Relaxed crystal structures

SrTe (Pm-3m), relaxed in r2SCAN+rVV10:
{"group": "Pm-3m", "cell": {"a": 4.053}, "sites": [["Sr", "1a", 0, 0, 0], ["Te", "1b", 0.5, 0.5, 0.5]]}

Ba4NTe2F (P4mm), relaxed in r2SCAN+rVV10:
{"group": "P4mm", "cell": {"a": 5.07, "c": 10.088}, "sites": [["Ba", "2c", 0.5, 0, 0], ["Ba", "1a", 0, 0, 0.3188], ["Ba", "1b", 0.5, 0.5, 0.6338], ["N", "1a", 0, 0, 0.0806], ["F", "1b", 0.5, 0.5, 0.8961], ["Te", "1a", 0, 0, 0.6924], ["Te", "1b", 0.5, 0.5, 0.2863]]}

Sr4NTe2F (P4mm), relaxed in r2SCAN+rVV10:
{"group": "P4mm", "cell": {"a": 4.814, "c": 9.568}, "sites": [["Sr", "2c", 0.5, 0, 0], ["Sr", "1a", 0, 0, 0.3148], ["Sr", "1b", 0.5, 0.5, 0.636], ["N", "1a", 0, 0, 0.0704], ["F", "1b", 0.5, 0.5, 0.9006], ["Te", "1a", 0, 0, 0.6815], ["Te", "1b", 0.5, 0.5, 0.2938]]}

Ba4NTe2Cl (P4mm), relaxed in r2SCAN+rVV10:
{"group": "P4mm", "cell": {"a": 5.169, "c": 11.077}, "sites": [["Ba", "2c", 0.5, 0, 0], ["Ba", "1a", 0, 0, 0.2819], ["Ba", "1b", 0.5, 0.5, 0.5683], ["N", "1a", 0, 0, 0.0598], ["Cl", "1b", 0.5, 0.5, 0.8434], ["Te", "1a", 0, 0, 0.6053], ["Te", "1b", 0.5, 0.5, 0.2417]]}

KLa3P2Te2 (R-3m), relaxed in r2SCAN+rVV10:
{"group": "R-3m", "cell": {"a": 4.424, "c": 45.876}, "sites": [["K", "3a", 0, 0, 0], ["La", "3b", 0, 0, 0.5], ["La", "6c", 0, 0, 0.2409], ["P", "6c", 0, 0, 0.1296], ["Te", "6c", 0, 0, 0.3842]]}

KLa2PTe2 (P-3m1), relaxed in r2SCAN+rVV10:
{"group": "P-3m1", "cell": {"a": 4.495, "c": 11.736}, "sites": [["K", "1a", 0, 0, 0], ["Te", "2d", "1/3", "2/3", 0.197], ["La", "2d", "1/3", "2/3", 0.6437], ["P", "1b", 0, 0, 0.5]]}

KAc3P2Te2 (R-3m), relaxed in r2SCAN+rVV10:
{"group": "R-3m", "cell": {"a": 4.58, "c": 46.732}, "sites": [["K", "3a", 0, 0, 0], ["Ac", "3b", 0, 0, 0.5], ["Ac", "6c", 0, 0, 0.2427], ["P", "6c", 0, 0, 0.1287], ["Te", "6c", 0, 0, 0.382]]}
